Relaxed structures from a DFT study of Mn at the coincidence interface of Rh(111) with Ta-terminated WC-type TaN(0001)

They can include metastable forms and reference structures, such as a clean host or a free molecule. Learned potentials proposed many of the starting structures, and made any amorphous part.

A periodic cell (MnN39Rh95Ta52, net moment 2.4 μB), relaxed in r2SCAN with the first 42 atoms held:
187
Lattice="10.7495 0 0 -5.3747 9.3093 0 -5.3747 3.1031 24.1894" pbc="T T T"
Rh 2.995 0.157 0.047
Rh 0.379 0.377 0.047
Rh -3.879 7.311 0.047
N 0.799 2.875 20.367
N 3.673 3.554 20.371
N -4.192 4.278 20.402
N -1.276 5.026 20.371
N 1.623 5.718 20.35
N -6.252 6.426 20.367
N -3.349 7.147 20.393
N -0.427 7.853 20.367
N 2.473 8.575 20.371
N -5.403 9.31 20.393
N -2.502 10.007 20.393
N 0.404 10.711 20.402
N -7.465 11.475 20.402
Ta 0.372 4.586 21.834
Ta 3.23 5.201 21.834
Ta 1.268 7.368 21.834
Ta -3.751 8.821 21.839
Ta 5.277 3.033 21.867
Ta -2.529 3.896 21.867
Ta -4.65 5.93 21.858
Ta -1.665 6.715 21.858
Ta -6.618 8.068 21.858
Ta -0.798 9.489 21.858
Ta -8.628 10.225 21.867
Ta -5.806 11.045 21.858
Ta -2.97 11.681 21.858
Rh 0.361 3.271 24.041
Rh 3.103 3.512 24.026
Rh -1.027 5.54 24.026
Rh 1.623 5.718 23.971
Rh -6.376 5.848 24.041
Rh 0.135 8.035 24.041
Rh -7.955 8.103 24.026
Rh -5.049 8.054 24.039
Rh -2.438 8.081 24.039
Rh -3.767 10.329 24.039
Rh -3.614 5.725 24.094
Rh -6.501 10.251 24.094
Rh -1.139 10.488 24.094
Rh 5.686 1.825 2.136
Rh 8.351 1.884 2.13
Rh 4.309 4.131 2.132
Rh -1.098 4.2 2.135
Rh 1.641 4.171 2.124
Rh 6.965 4.162 2.132
Rh 0.276 6.495 2.125
Rh 2.966 6.513 2.122
Rh 1.668 8.848 2.131
Rh 3.006 1.803 2.168
Rh 0.292 1.902 2.177
Rh -2.462 6.495 2.171
Rh 5.603 6.481 2.179
Rh -3.749 8.83 2.245
Rh -1.017 8.796 2.177
Rh 4.334 8.882 2.169
Rh -1.056 1.093 4.347
Rh 4.327 1.064 4.348
Rh 7.014 1.071 4.324
Rh -2.4 3.422 4.312
Rh 0.289 3.426 4.337
Rh 2.957 3.406 4.327
Rh 5.644 3.393 4.326
Rh -3.767 5.728 4.348
Rh -1.055 5.738 4.338
Rh 1.627 5.731 4.324
Rh 4.291 5.72 4.34
Rh 0.302 8.039 4.328
Rh 2.973 8.052 4.338
Rh 1.631 1.087 4.378
Rh -5.104 8.055 4.377
Rh -2.396 8.052 4.379
Rh -1.067 2.631 6.51
Rh 1.613 2.646 6.543
Rh 4.305 2.644 6.526
Rh 7.001 2.631 6.488
Rh -2.382 4.963 6.508
Rh 2.962 4.958 6.55
Rh 5.66 4.952 6.519
Rh -3.737 7.281 6.542
Rh -1.035 7.297 6.54
Rh 1.625 7.279 6.548
Rh 4.306 7.26 6.546
Rh -5.101 9.605 6.541
Rh -2.401 9.627 6.545
Rh 0.286 9.621 6.519
Rh 2.961 9.592 6.514
Rh 0.294 4.965 6.55
Rh 0.254 1.814 8.735
Rh 8.333 1.806 8.652
Rh 2.921 1.87 8.714
Mn 5.615 1.904 8.658
Rh -3.694 4.204 8.656
Rh -1.036 4.155 8.704
Rh 4.319 4.224 8.716
Rh -5.041 6.509 8.738
Rh -2.367 6.536 8.715
Rh -3.745 8.84 8.725
Rh 1.597 8.828 8.712
Rh 4.314 8.8 8.717
Rh -1.081 8.891 8.733
Rh 1.633 4.179 8.768
Rh 0.277 6.516 8.765
Rh 2.968 6.52 8.77
Rh -2.373 3.312 10.81
Rh 5.726 3.524 10.833
Rh 1.491 10.445 10.817
Rh 0.344 3.332 11.015
Rh 3.066 3.538 11.034
Rh -0.993 5.605 11.02
Rh -3.604 5.72 10.966
Rh 4.336 5.858 11.031
Rh -5.058 8.045 11.01
Rh -2.399 8.113 11.021
Rh 0.185 8.069 11.015
Rh 2.806 8.094 11.039
Rh -6.541 10.29 10.966
Rh -3.791 10.376 11.019
Rh -1.106 10.535 10.969
Rh 1.628 5.74 11.116
Ta -0.434 1.729 13.204
Ta 2.408 2.371 13.208
Ta 5.286 3.022 13.199
Ta -2.533 3.883 13.193
Ta 0.367 4.585 13.242
Ta 3.232 5.196 13.244
Ta -4.647 5.923 13.203
Ta -1.676 6.708 13.207
Ta 1.265 7.373 13.243
Ta 4.133 8.066 13.208
Ta -3.754 8.82 13.206
Ta -0.811 9.492 13.207
Ta 2.115 10.217 13.19
N -2.091 2.155 14.663
N 0.799 2.873 14.698
N 3.677 3.551 14.697
N -4.192 4.278 14.665
N -1.278 5.022 14.695
N 1.622 5.717 14.72
N 4.498 6.425 14.7
N -3.351 7.145 14.666
N -0.431 7.853 14.697
N 2.471 8.575 14.696
N -5.403 9.307 14.667
N -2.506 10.005 14.667
N 0.398 10.704 14.667
Ta 2.451 2.369 16.095
Ta 5.343 3.081 16.09
Ta -2.519 3.81 16.087
Ta 0.378 4.527 16.106
Ta 3.275 5.234 16.107
Ta -4.588 5.951 16.092
Ta -1.692 6.672 16.094
Ta 1.214 7.388 16.106
Ta -6.643 8.108 16.095
Ta -3.753 8.819 16.087
Ta -0.852 9.529 16.093
Ta 2.044 10.255 16.088
Ta -5.818 10.976 16.092
N 0.796 2.852 17.533
N 3.694 3.557 17.534
N -4.171 4.28 17.532
N -1.283 5.003 17.533
N 1.622 5.717 17.535
N -6.232 6.433 17.533
N -3.345 7.148 17.53
N -0.446 7.865 17.533
N 2.458 8.59 17.533
N -5.403 9.303 17.531
N -2.508 10.008 17.531
N 0.389 10.726 17.533
N -7.473 11.453 17.532
Ta 5.343 3.082 18.977
Ta -2.519 3.813 18.977
Ta 0.378 4.528 18.964
Ta 3.275 5.234 18.964
Ta -4.587 5.953 18.972
Ta -1.691 6.673 18.97
Ta 1.215 7.39 18.964
Ta -6.642 8.109 18.97
Ta -3.752 8.82 18.971
Ta -0.851 9.531 18.972
Ta -8.705 10.257 18.977
Ta -5.818 10.978 18.972
Ta -2.923 11.679 18.97

A periodic cell (MnN39Rh95Ta52, net moment 2.4 μB), relaxed in r2SCAN with the first 42 atoms held:
187
Lattice="10.7495 0 0 -5.3747 9.3093 0 -5.3747 3.1031 24.1894" pbc="T T T"
Rh 2.995 0.157 0.047
Rh 0.379 0.377 0.047
Rh -3.879 7.311 0.047
N 0.799 2.875 20.367
N 3.673 3.554 20.371
N -4.192 4.278 20.402
N -1.276 5.026 20.371
N 1.623 5.718 20.35
N -6.252 6.426 20.367
N -3.349 7.147 20.393
N -0.427 7.853 20.367
N 2.473 8.575 20.371
N -5.403 9.31 20.393
N -2.502 10.007 20.393
N 0.404 10.711 20.402
N -7.465 11.475 20.402
Ta 0.372 4.586 21.834
Ta 3.23 5.201 21.834
Ta 1.268 7.368 21.834
Ta -3.751 8.821 21.839
Ta 5.277 3.033 21.867
Ta -2.529 3.896 21.867
Ta -4.65 5.93 21.858
Ta -1.665 6.715 21.858
Ta -6.618 8.068 21.858
Ta -0.798 9.489 21.858
Ta -8.628 10.225 21.867
Ta -5.806 11.045 21.858
Ta -2.97 11.681 21.858
Rh 0.361 3.271 24.041
Rh 3.103 3.512 24.026
Rh -1.027 5.54 24.026
Rh 1.623 5.718 23.971
Rh -6.376 5.848 24.041
Rh 0.135 8.035 24.041
Rh -7.955 8.103 24.026
Rh -5.049 8.054 24.039
Rh -2.438 8.081 24.039
Rh -3.767 10.329 24.039
Rh -3.614 5.725 24.094
Rh -6.501 10.251 24.094
Rh -1.139 10.488 24.094
Rh 5.683 1.816 2.135
Rh 8.351 1.876 2.135
Rh 4.305 4.123 2.132
Rh -1.097 4.195 2.134
Rh 1.636 4.166 2.122
Rh 6.966 4.156 2.136
Rh 0.275 6.485 2.121
Rh 2.964 6.505 2.122
Rh 1.666 8.838 2.132
Rh 3.003 1.797 2.167
Rh 0.29 1.899 2.175
Rh -2.462 6.487 2.168
Rh 5.599 6.473 2.175
Rh -3.75 8.822 2.245
Rh -1.016 8.784 2.175
Rh 4.333 8.874 2.167
Rh -1.063 1.086 4.334
Rh 4.329 1.053 4.333
Rh 7.012 1.057 4.324
Rh -2.407 3.408 4.325
Rh 0.286 3.414 4.339
Rh 2.96 3.39 4.339
Rh 5.642 3.383 4.325
Rh -3.77 5.71 4.334
Rh -1.06 5.727 4.339
Rh 1.624 5.719 4.323
Rh 4.289 5.712 4.339
Rh 0.298 8.031 4.338
Rh 2.973 8.041 4.339
Rh 1.626 1.074 4.375
Rh -5.104 8.044 4.375
Rh -2.4 8.04 4.375
Rh -1.068 2.61 6.513
Rh 1.605 2.625 6.547
Rh 4.293 2.627 6.51
Rh 6.998 2.616 6.49
Rh 5.661 4.944 6.513
Rh -2.39 4.954 6.51
Rh -3.742 7.274 6.54
Rh -1.048 7.283 6.545
Rh 4.31 7.251 6.546
Rh -5.099 9.589 6.54
Rh -2.415 9.606 6.54
Rh 0.276 9.605 6.513
Rh 2.966 9.578 6.51
Rh 0.286 4.949 6.551
Rh 2.959 4.947 6.551
Rh 1.624 7.264 6.551
Rh 0.253 1.802 8.731
Rh 8.329 1.785 8.658
Rh 2.926 1.855 8.714
Rh 5.61 1.88 8.657
Rh -1.04 4.144 8.712
Rh -3.697 4.187 8.657
Rh 4.32 4.202 8.713
Rh -2.376 6.524 8.714
Rh 5.701 6.493 8.73
Mn -3.752 8.823 8.75
Rh 1.588 8.815 8.713
Rh 4.319 8.782 8.714
Rh -1.087 8.864 8.731
Rh 1.624 4.162 8.767
Rh 0.273 6.499 8.767
Rh 2.972 6.502 8.767
Rh -2.363 3.286 10.819
Rh 5.728 3.486 10.823
Rh 1.509 10.393 10.82
Rh 0.349 3.315 11.025
Rh 3.059 3.519 11.032
Rh -0.999 5.578 11.032
Rh -3.612 5.696 10.961
Rh 4.342 5.819 11.024
Rh -5.073 8.028 11.018
Rh 0.178 8.028 11.025
Rh -2.402 8.078 11.017
Rh 2.812 8.065 11.032
Rh -6.53 10.269 10.961
Rh -3.778 10.365 11.019
Rh -1.109 10.508 10.962
Rh 1.623 5.721 11.115
Ta -0.438 1.732 13.206
Ta 2.402 2.371 13.209
Ta 5.283 3.032 13.197
Ta -2.532 3.891 13.196
Ta 0.368 4.586 13.245
Ta 3.233 5.197 13.245
Ta -4.643 5.925 13.206
Ta -1.668 6.717 13.209
Ta 1.27 7.372 13.245
Ta 4.133 8.066 13.209
Ta -3.753 8.821 13.203
Ta -0.802 9.495 13.206
Ta 2.117 10.23 13.196
N -2.088 2.162 14.667
N 0.799 2.874 14.7
N 3.674 3.552 14.698
N -4.191 4.281 14.667
N -1.278 5.025 14.697
N 1.623 5.718 14.722
N 4.499 6.426 14.7
N -3.349 7.148 14.665
N -0.428 7.853 14.699
N 2.473 8.577 14.697
N -5.401 9.309 14.666
N -2.504 10.006 14.665
N 0.399 10.709 14.667
Ta 2.452 2.37 16.095
Ta 5.343 3.083 16.09
Ta -2.519 3.813 16.089
Ta 0.378 4.529 16.107
Ta 3.275 5.235 16.107
Ta -4.587 5.954 16.093
Ta -1.691 6.674 16.095
Ta 1.215 7.391 16.107
Ta -6.641 8.11 16.095
Ta -3.752 8.821 16.086
Ta -0.851 9.531 16.093
Ta 2.045 10.257 16.089
Ta -5.817 10.978 16.093
N 0.797 2.853 17.534
N 3.694 3.558 17.534
N -4.171 4.282 17.533
N -1.283 5.005 17.534
N 1.623 5.718 17.536
N -6.231 6.435 17.534
N -3.345 7.15 17.531
N -0.445 7.867 17.533
N 2.459 8.591 17.534
N -5.402 9.305 17.531
N -2.507 10.009 17.531
N 0.389 10.727 17.533
N -7.473 11.454 17.533
Ta 5.344 3.083 18.977
Ta -2.519 3.814 18.977
Ta 0.379 4.529 18.964
Ta 3.275 5.235 18.964
Ta -4.587 5.953 18.972
Ta -1.691 6.674 18.97
Ta 1.216 7.39 18.964
Ta -6.641 8.11 18.97
Ta -3.752 8.821 18.971
Ta -0.85 9.531 18.972
Ta -8.704 10.258 18.977
Ta -5.817 10.979 18.972
Ta -2.923 11.679 18.97

A periodic cell (MnN39Rh95Ta52, net moment 2.6 μB), relaxed in r2SCAN with the first 42 atoms held:
187
Lattice="10.7495 0 0 -5.3747 9.3093 0 -5.3747 3.1031 24.1894" pbc="T T T"
Rh 2.995 0.157 0.047
Rh 0.379 0.377 0.047
Rh -3.879 7.311 0.047
N 0.799 2.875 20.367
N 3.673 3.554 20.371
N -4.192 4.278 20.402
N -1.276 5.026 20.371
N 1.623 5.718 20.35
N -6.252 6.426 20.367
N -3.349 7.147 20.393
N -0.427 7.853 20.367
N 2.473 8.575 20.371
N -5.403 9.31 20.393
N -2.502 10.007 20.393
N 0.404 10.711 20.402
N -7.465 11.475 20.402
Ta 0.372 4.586 21.834
Ta 3.23 5.201 21.834
Ta 1.268 7.368 21.834
Ta -3.751 8.821 21.839
Ta 5.277 3.033 21.867
Ta -2.529 3.896 21.867
Ta -4.65 5.93 21.858
Ta -1.665 6.715 21.858
Ta -6.618 8.068 21.858
Ta -0.798 9.489 21.858
Ta -8.628 10.225 21.867
Ta -5.806 11.045 21.858
Ta -2.97 11.681 21.858
Rh 0.361 3.271 24.041
Rh 3.103 3.512 24.026
Rh -1.027 5.54 24.026
Rh 1.623 5.718 23.971
Rh -6.376 5.848 24.041
Rh 0.135 8.035 24.041
Rh -7.955 8.103 24.026
Rh -5.049 8.054 24.039
Rh -2.438 8.081 24.039
Rh -3.767 10.329 24.039
Rh -3.614 5.725 24.094
Rh -6.501 10.251 24.094
Rh -1.139 10.488 24.094
Rh 5.682 1.816 2.13
Rh 8.347 1.875 2.132
Rh 4.303 4.123 2.13
Rh -1.098 4.191 2.137
Rh 1.633 4.166 2.12
Rh 6.963 4.152 2.134
Rh 0.273 6.486 2.122
Rh 2.962 6.505 2.123
Rh 1.664 8.839 2.132
Rh 3.001 1.796 2.172
Rh 0.286 1.895 2.175
Rh -2.464 6.489 2.172
Rh 5.597 6.474 2.178
Rh -3.755 8.823 2.242
Rh -1.018 8.786 2.176
Rh 4.329 8.874 2.17
Rh -1.061 1.081 4.349
Rh 4.317 1.05 4.345
Rh 7.006 1.057 4.326
Rh -2.412 3.405 4.327
Rh 0.276 3.418 4.327
Rh 2.955 3.389 4.337
Rh 5.642 3.385 4.313
Rh -3.772 5.714 4.344
Rh -1.061 5.724 4.339
Rh 1.62 5.717 4.325
Rh 4.283 5.709 4.339
Rh 0.294 8.031 4.339
Rh 2.966 8.04 4.338
Rh 1.623 1.076 4.376
Rh -5.109 8.044 4.378
Rh -2.403 8.029 4.362
Rh -1.068 2.613 6.513
Rh 4.286 2.628 6.512
Rh 6.989 2.618 6.485
Rh 0.283 4.943 6.549
Rh 5.654 4.939 6.509
Rh -2.389 4.951 6.516
Rh 4.301 7.246 6.545
Rh -3.743 7.269 6.536
Rh -1.052 7.281 6.542
Rh -5.104 9.592 6.543
Rh -2.415 9.611 6.537
Rh 0.267 9.606 6.519
Rh 2.955 9.575 6.514
Rh 1.608 2.625 6.553
Rh 2.951 4.941 6.553
Rh 1.615 7.259 6.553
Rh 0.231 1.793 8.728
Rh 8.313 1.785 8.663
Mn 2.914 1.872 8.743
Rh 5.612 1.883 8.655
Rh -1.041 4.134 8.713
Rh 4.319 4.211 8.709
Rh 7.041 4.18 8.656
Rh -2.382 6.522 8.714
Rh 5.7 6.495 8.735
Rh -3.763 8.823 8.723
Rh 1.573 8.817 8.716
Rh 4.306 8.782 8.716
Rh -1.1 8.876 8.732
Rh 1.622 4.167 8.767
Rh 0.263 6.497 8.77
Rh 2.958 6.501 8.768
Rh -2.379 3.282 10.821
Rh 5.711 3.483 10.819
Rh 1.483 10.388 10.837
Rh 0.346 3.306 11.019
Rh 3.055 3.54 11.04
Rh -1.004 5.57 11.03
Rh -3.616 5.689 10.961
Rh 4.337 5.827 11.023
Rh -5.069 8.02 11.018
Rh 0.16 8.023 11.031
Rh -2.415 8.099 11.008
Rh 2.797 8.064 11.028
Rh -6.552 10.263 10.973
Rh -3.81 10.344 11.021
Rh -1.145 10.52 10.973
Rh 1.616 5.725 11.118
Ta -0.43 1.731 13.205
Ta 2.414 2.364 13.208
Ta 5.29 3.037 13.199
Ta -2.528 3.894 13.196
Ta 0.369 4.585 13.242
Ta 3.234 5.199 13.244
Ta -4.641 5.93 13.205
Ta -1.667 6.718 13.205
Ta 1.273 7.375 13.245
Ta -6.616 8.07 13.207
Ta -3.751 8.82 13.208
Ta -0.791 9.496 13.202
Ta 2.118 10.233 13.201
N -2.084 2.164 14.667
N 0.804 2.873 14.698
N 3.679 3.554 14.697
N -4.188 4.284 14.667
N -1.274 5.026 14.696
N 1.625 5.719 14.721
N 4.501 6.428 14.699
N -3.346 7.149 14.666
N -0.427 7.857 14.697
N 2.475 8.578 14.699
N -5.4 9.31 14.666
N -2.5 10.006 14.665
N 0.405 10.711 14.669
Ta 2.455 2.371 16.094
Ta 5.346 3.084 16.09
Ta -2.516 3.815 16.089
Ta 0.381 4.529 16.106
Ta 3.277 5.236 16.107
Ta -4.585 5.955 16.093
Ta -1.688 6.675 16.094
Ta 1.217 7.392 16.107
Ta -6.64 8.111 16.095
Ta -3.749 8.822 16.087
Ta -0.848 9.532 16.092
Ta 2.048 10.258 16.091
Ta -5.815 10.979 16.092
N 0.798 2.853 17.533
N 3.696 3.559 17.534
N -4.169 4.283 17.533
N -1.281 5.005 17.533
N 1.624 5.719 17.535
N -6.23 6.435 17.533
N -3.343 7.15 17.531
N -0.444 7.867 17.533
N 2.46 8.592 17.534
N -5.401 9.305 17.531
N -2.506 10.01 17.531
N 0.391 10.728 17.534
N -7.471 11.455 17.533
Ta 5.344 3.083 18.977
Ta -2.518 3.814 18.977
Ta 0.379 4.529 18.964
Ta 3.276 5.235 18.964
Ta -4.586 5.954 18.972
Ta -1.69 6.675 18.97
Ta 1.216 7.391 18.964
Ta -6.641 8.11 18.97
Ta -3.751 8.821 18.971
Ta -0.849 9.532 18.972
Ta -8.704 10.258 18.978
Ta -5.816 10.979 18.972
Ta -2.922 11.68 18.97

A periodic cell (MnN39Rh95Ta52, net moment 2.5 μB), relaxed in r2SCAN with the first 42 atoms held:
187
Lattice="10.7495 0 0 -5.3747 9.3093 0 -5.3747 3.1031 24.1894" pbc="T T T"
Rh 2.995 0.157 0.047
Rh 0.379 0.377 0.047
Rh -3.879 7.311 0.047
N 0.799 2.875 20.367
N 3.673 3.554 20.371
N -4.192 4.278 20.402
N -1.276 5.026 20.371
N 1.623 5.718 20.35
N -6.252 6.426 20.367
N -3.349 7.147 20.393
N -0.427 7.853 20.367
N 2.473 8.575 20.371
N -5.403 9.31 20.393
N -2.502 10.007 20.393
N 0.404 10.711 20.402
N -7.465 11.475 20.402
Ta 0.372 4.586 21.834
Ta 3.23 5.201 21.834
Ta 1.268 7.368 21.834
Ta -3.751 8.821 21.839
Ta 5.277 3.033 21.867
Ta -2.529 3.896 21.867
Ta -4.65 5.93 21.858
Ta -1.665 6.715 21.858
Ta -6.618 8.068 21.858
Ta -0.798 9.489 21.858
Ta -8.628 10.225 21.867
Ta -5.806 11.045 21.858
Ta -2.97 11.681 21.858
Rh 0.361 3.271 24.041
Rh 3.103 3.512 24.026
Rh -1.027 5.54 24.026
Rh 1.623 5.718 23.971
Rh -6.376 5.848 24.041
Rh 0.135 8.035 24.041
Rh -7.955 8.103 24.026
Rh -5.049 8.054 24.039
Rh -2.438 8.081 24.039
Rh -3.767 10.329 24.039
Rh -3.614 5.725 24.094
Rh -6.501 10.251 24.094
Rh -1.139 10.488 24.094
Rh 5.683 1.812 2.13
Rh 8.346 1.874 2.13
Rh 4.306 4.12 2.131
Rh -1.103 4.191 2.134
Rh 1.632 4.165 2.124
Rh 6.963 4.151 2.133
Rh 0.271 6.482 2.121
Rh 2.963 6.501 2.12
Rh 1.664 8.835 2.135
Rh 3.002 1.791 2.171
Rh 0.285 1.891 2.181
Rh -2.465 6.482 2.17
Rh 5.6 6.47 2.178
Rh -3.752 8.817 2.244
Rh -1.02 8.78 2.176
Rh 4.33 8.87 2.167
Rh 4.315 1.047 4.335
Rh 7.009 1.05 4.322
Rh -1.056 1.081 4.334
Rh -2.411 3.401 4.327
Rh 0.282 3.412 4.338
Rh 2.957 3.386 4.336
Rh 5.64 3.376 4.325
Rh -3.771 5.711 4.347
Rh -1.061 5.722 4.341
Rh 1.621 5.71 4.317
Rh 4.285 5.705 4.338
Rh 0.298 8.027 4.338
Rh 2.967 8.035 4.335
Rh 1.624 1.07 4.376
Rh -5.109 8.037 4.378
Rh -2.4 8.033 4.379
Rh -1.073 2.601 6.513
Rh 1.598 2.625 6.547
Rh 4.287 2.619 6.509
Rh 6.993 2.603 6.488
Rh -2.387 4.944 6.517
Rh 0.284 4.943 6.55
Rh 2.949 4.941 6.546
Rh 5.653 4.934 6.514
Rh 4.296 7.242 6.545
Rh -3.744 7.263 6.541
Rh -5.111 9.586 6.536
Rh -2.411 9.603 6.539
Rh 0.28 9.595 6.523
Rh 2.959 9.569 6.503
Rh -1.038 7.276 6.551
Rh 1.623 7.261 6.556
Rh 0.239 1.782 8.732
Rh 2.924 1.85 8.713
Rh 8.309 1.766 8.655
Rh 5.6 1.883 8.655
Rh -1.048 4.121 8.716
Rh 4.317 4.192 8.71
Rh 7.047 4.166 8.66
Rh -2.378 6.509 8.719
Rh 5.699 6.482 8.733
Rh -3.762 8.813 8.723
Mn 1.58 8.787 8.72
Rh 4.307 8.766 8.712
Rh -1.094 8.86 8.738
Rh 1.618 4.159 8.766
Rh 0.268 6.483 8.771
Rh 2.973 6.48 8.765
Rh -2.382 3.255 10.835
Rh 5.719 3.464 10.823
Rh 1.488 10.351 10.819
Rh 0.335 3.3 11.021
Rh 3.047 3.507 11.022
Rh -1.016 5.55 11.035
Rh -3.62 5.673 10.962
Rh 4.343 5.795 11.019
Rh -5.075 8.007 11.018
Rh 2.806 8.043 11.015
Rh -2.423 8.079 11.012
Rh -6.558 10.244 10.964
Rh -3.803 10.344 11.011
Rh -1.117 10.494 10.959
Rh 1.612 5.716 11.119
Rh 0.139 7.986 11.053
Ta -0.44 1.734 13.2
Ta 2.404 2.369 13.206
Ta 5.282 3.043 13.197
Ta -2.529 3.901 13.198
Ta 0.367 4.586 13.244
Ta 3.232 5.199 13.244
Ta -4.644 5.938 13.205
Ta -1.664 6.722 13.206
Ta 1.272 7.378 13.248
Ta 4.124 8.076 13.204
Ta -3.756 8.824 13.205
Ta -0.8 9.506 13.207
Ta 2.114 10.239 13.196
N -2.088 2.169 14.666
N 0.798 2.875 14.697
N 3.673 3.557 14.697
N -4.191 4.288 14.666
N -1.276 5.028 14.698
N 1.622 5.722 14.722
N 4.497 6.432 14.697
N -3.349 7.153 14.665
N -0.428 7.859 14.699
N 2.471 8.586 14.698
N -5.404 9.311 14.663
N -2.505 10.009 14.666
N 0.399 10.716 14.668
Ta 2.451 2.373 16.094
Ta 5.343 3.087 16.09
Ta -2.519 3.817 16.09
Ta 0.379 4.531 16.107
Ta 3.275 5.239 16.106
Ta -4.587 5.957 16.092
Ta -1.69 6.678 16.095
Ta 1.215 7.395 16.108
Ta -6.642 8.113 16.094
Ta -3.752 8.824 16.086
Ta -0.851 9.535 16.093
Ta 2.044 10.262 16.089
Ta -5.818 10.981 16.091
N 0.796 2.855 17.533
N 3.694 3.56 17.534
N -4.171 4.285 17.533
N -1.282 5.007 17.534
N 1.623 5.72 17.535
N -6.232 6.437 17.533
N -3.344 7.152 17.531
N -0.445 7.869 17.534
N 2.458 8.594 17.534
N -5.403 9.307 17.53
N -2.508 10.012 17.531
N 0.389 10.73 17.533
N -7.473 11.457 17.533
Ta 5.343 3.084 18.977
Ta -2.519 3.815 18.977
Ta 0.378 4.53 18.964
Ta 3.275 5.236 18.964
Ta -4.587 5.955 18.972
Ta -1.691 6.675 18.97
Ta 1.215 7.392 18.964
Ta -6.641 8.111 18.97
Ta -3.752 8.822 18.971
Ta -0.85 9.533 18.972
Ta -8.704 10.259 18.977
Ta -5.817 10.98 18.972
Ta -2.923 11.68 18.97
